Relaxed structures from a DFT study of a 5-layer stack of WS2 in AbA BcB AbA BaB AcA stacking; sites lettered from the bottom, anions in capitals

They can include metastable forms, forms that only their symmetry keeps from distorting, and reference structures, such as a clean host or a free molecule. Many lattices were held, and may come from another functional.

A free-standing sheet (10 S and 5 W atoms), relaxed in r2SCAN+rVV10:
15
Lattice="2.7482 -1.5867 0 2.7482 1.5867 0 0 0 43" pbc="T T F"
S 0 0 7.426
W 1.832 0 8.99
S 0 0 10.555
S 1.832 0 13.684
W 3.664 0 15.248
S 1.832 0 16.813
S 0 0 19.931
W 1.832 0 21.496
S 0 0 23.061
S 1.832 0 26.189
W 0 0 27.754
S 1.832 0 29.319
S 0 0 32.447
W 3.664 0 34.011
S 0 0 35.576

A free-standing sheet (10 S and 5 W atoms), relaxed in rev-vdW-DF2:
15
Lattice="2.7455 -1.5851 0 2.7455 1.5851 0 0 0 43" pbc="T T F"
S 0 0 7.5
W 1.83 0 9.079
S 0 0 10.658
S 1.83 0 13.709
W 3.661 0 15.288
S 1.83 0 16.867
S 0 0 19.918
W 1.83 0 21.497
S 0 0 23.077
S 1.83 0 26.133
W 0 0 27.713
S 1.83 0 29.292
S 0 0 32.344
W 3.661 0 33.923
S 0 0 35.501

A free-standing sheet (10 S and 5 W atoms), relaxed in optB86b-vdW:
15
Lattice="2.7439 -1.5842 0 2.7439 1.5842 0 0 0 43" pbc="T T F"
S 0 0 7.465
W 1.829 0 9.044
S 0 0 10.624
S 1.829 0 13.69
W 3.659 0 15.27
S 1.829 0 16.85
S 0 0 19.916
W 1.829 0 21.496
S 0 0 23.076
S 1.829 0 26.151
W 0 0 27.731
S 1.829 0 29.311
S 0 0 32.379
W 3.659 0 33.959
S 0 0 35.538

A free-standing sheet (10 S and 5 W atoms), relaxed in LDA:
15
Lattice="2.7114 -1.5654 0 2.7114 1.5654 0 0 0 43" pbc="T T F"
S 0 0 7.787
W 1.808 0 9.351
S 0 0 10.918
S 1.808 0 13.855
W 3.615 0 15.421
S 1.808 0 16.987
S 0 0 19.931
W 1.808 0 21.497
S 0 0 23.063
S 1.808 0 26.013
W 0 0 27.58
S 1.808 0 29.146
S 0 0 32.085
W 3.615 0 33.651
S 0 0 35.216
